Relaxed structures: Fm-3m ZrO2(111) on P-3m1 MgO2H2(0001)

3 cells of ZrO2(111) on 4 of MgO2H2(0001), with [11-2] along [11-20]; the film is strained by +0.3% and +0.3% in the plane and −0.1% along its normal. The learned potential PET-MAD placed the film on the substrate, for up to three pairs of terminations. DFT then relaxed up to 6 Å on each side of the interface, with the rest of the substrate held and the rest of the film rigid, and the same atoms of each slab alone.

The interface (32 H, 16 Mg, 74 O and 21 Zr atoms), relaxed in r2SCAN+rVV10:
143
Lattice="6.2395 0 0 -3.1197 5.4035 0 0 0 51.84" pbc="T T F"
H 1.571 0.891 6.678
H 4.691 0.891 6.678
H 0.011 3.593 6.678
H 3.131 3.593 6.678
O 1.565 0.896 7.633
O 4.685 0.896 7.633
O 0.005 3.598 7.633
O 3.125 3.598 7.633
Mg -1.555 2.698 8.657
Mg 1.565 2.698 8.657
Mg -3.115 5.399 8.657
Mg 0.005 5.399 8.657
O 0.007 1.796 9.703
O 3.126 1.796 9.703
O -1.553 4.498 9.703
O 1.567 4.498 9.703
H 0.002 1.798 10.662
H 3.122 1.798 10.662
H -1.558 4.5 10.662
H 1.562 4.5 10.662
H 1.56 0.901 11.283
H 4.68 0.901 11.283
H 0 3.602 11.283
H 3.12 3.602 11.283
O 1.56 0.901 12.248
O 4.68 0.901 12.248
O 0 3.602 12.248
O 3.12 3.602 12.248
Mg 0 0 13.286
Mg 3.12 0 13.286
Mg -1.56 2.702 13.286
Mg 1.56 2.702 13.286
O 0 1.801 14.323
O 3.12 1.801 14.323
O -1.56 4.503 14.323
O 1.56 4.503 14.323
H 0 1.801 15.288
H 3.12 1.801 15.288
H -1.56 4.503 15.288
H 1.56 4.503 15.288
H 1.56 0.901 15.857
H 4.68 0.901 15.857
H 0 3.602 15.857
H 3.12 3.602 15.857
O 1.56 0.901 16.822
O 4.68 0.901 16.822
O 0 3.602 16.822
O 3.12 3.602 16.822
Mg 0 0 17.859
Mg 3.12 0 17.859
Mg -1.56 2.702 17.859
Mg 1.56 2.702 17.859
O 0 1.801 18.897
O 3.12 1.801 18.897
O -1.56 4.503 18.897
O 1.56 4.503 18.897
H 0 1.802 19.858
H 3.096 1.8 19.858
H -1.545 4.484 19.858
H 1.57 4.525 19.858
H 1.549 0.869 20.478
H 4.656 0.928 20.479
H 0.036 3.611 20.478
H 3.12 3.604 20.465
O 1.556 0.892 21.439
O 4.673 0.912 21.439
O 0.013 3.605 21.439
O 3.12 3.604 21.425
Mg 3.12 0.002 22.496
Mg 1.571 2.706 22.471
Mg 4.673 2.711 22.471
Mg 3.118 5.395 22.471
O 0.001 1.803 23.491
O 3.145 1.798 23.533
O -1.567 4.528 23.532
O 1.544 4.486 23.534
H 0 1.804 24.447
H 2.727 1.801 24.401
H -1.361 4.17 24.402
H 1.753 4.85 24.401
O 5.212 0.032 26.147
O 2.052 1.811 26.148
O -1.027 3.586 26.147
Zr 1.036 0.013 26.901
Zr 4.164 1.81 26.898
Zr 1.036 3.606 26.898
O 3.118 0.009 27.621
O 0 1.809 27.643
O 3.119 3.612 27.622
O 1.042 0.005 29.036
O 4.154 1.81 29.034
O 1.041 3.615 29.034
Zr 3.119 0.009 29.769
Zr -0.001 1.81 29.778
Zr 3.119 3.611 29.769
O 5.2 0.011 30.5
O 2.077 1.81 30.5
O -1.04 3.609 30.5
O 3.119 0.009 31.975
O -0.001 1.81 31.975
O 3.119 3.611 31.975
Zr 5.199 0.009 32.707
Zr 2.08 1.81 32.707
Zr -1.04 3.611 32.707
O 1.039 0.009 33.438
O 4.159 1.81 33.438
O 1.039 3.611 33.438
O 5.199 0.009 34.905
O 2.079 1.81 34.905
O -1.041 3.611 34.905
Zr 1.04 0.009 35.636
Zr 4.159 1.81 35.636
Zr 1.04 3.611 35.636
O 3.119 0.009 36.368
O -0.001 1.81 36.368
O 3.119 3.611 36.368
O 1.039 0.009 37.835
O 4.159 1.81 37.835
O 1.039 3.611 37.835
Zr 3.119 0.009 38.566
Zr 0 1.81 38.566
Zr 3.119 3.611 38.566
O 5.199 0.009 39.297
O 2.079 1.81 39.297
O -1.041 3.611 39.297
O 3.12 0.007 40.766
O 0 1.808 40.766
O 3.12 3.61 40.766
Zr 5.195 0.008 41.492
Zr 2.076 1.809 41.492
Zr -1.044 3.61 41.492
O 1.041 0.007 42.233
O 4.161 1.808 42.233
O 1.041 3.609 42.233
O 5.201 0.008 43.64
O 2.082 1.809 43.64
O -1.038 3.61 43.64
Zr 1.039 0.002 44.376
Zr 4.159 1.803 44.376
Zr 1.039 3.604 44.376
O 3.123 0.01 45.165
O 0.003 1.811 45.165
O 3.123 3.612 45.165

The strained slab of Fm-3m ZrO2(111) alone (42 O and 21 Zr atoms), relaxed in r2SCAN+rVV10:
63
Lattice="6.2395 0 0 -3.1197 5.4035 0 0 0 33.6" pbc="T T F"
O 5.2 0.012 7.278
O 2.08 1.813 7.278
O -1.039 3.615 7.278
Zr 1.04 0.011 8.059
Zr 4.159 1.813 8.059
Zr 1.039 3.614 8.059
O 3.12 0.012 8.79
O 0 1.813 8.79
O 3.12 3.614 8.79
O 1.04 0.012 10.197
O 4.16 1.814 10.197
O 1.04 3.615 10.197
Zr 3.12 0.012 10.933
Zr 0 1.814 10.933
Zr 3.12 3.615 10.933
O 5.2 0.013 11.662
O 2.08 1.814 11.662
O -1.039 3.615 11.662
O 3.12 0.013 13.136
O 0.001 1.814 13.136
O 3.12 3.616 13.136
Zr 5.201 0.013 13.868
Zr 2.081 1.815 13.868
Zr -1.039 3.616 13.868
O 1.041 0.013 14.599
O 4.161 1.814 14.599
O 1.041 3.615 14.599
O 5.2 0.013 16.066
O 2.08 1.814 16.066
O -1.039 3.616 16.066
Zr 1.041 0.013 16.798
Zr 4.161 1.815 16.798
Zr 1.041 3.616 16.798
O 3.121 0.013 17.529
O 0.001 1.814 17.529
O 3.121 3.615 17.529
O 1.041 0.013 18.996
O 4.16 1.814 18.996
O 1.041 3.616 18.996
Zr 3.121 0.013 19.728
Zr 0.001 1.815 19.728
Zr 3.121 3.616 19.728
O 5.2 0.013 20.459
O 2.081 1.814 20.459
O -1.039 3.615 20.459
O 3.122 0.012 21.927
O 0.002 1.813 21.927
O 3.122 3.614 21.927
Zr 5.197 0.012 22.653
Zr 2.077 1.813 22.653
Zr -1.043 3.614 22.653
O 1.042 0.011 23.394
O 4.162 1.812 23.394
O 1.043 3.613 23.394
O 5.203 0.012 24.802
O 2.083 1.813 24.802
O -1.036 3.615 24.802
Zr 1.04 0.006 25.537
Zr 4.16 1.807 25.537
Zr 1.04 3.609 25.537
O 3.125 0.014 26.327
O 0.005 1.815 26.327
O 3.125 3.617 26.327
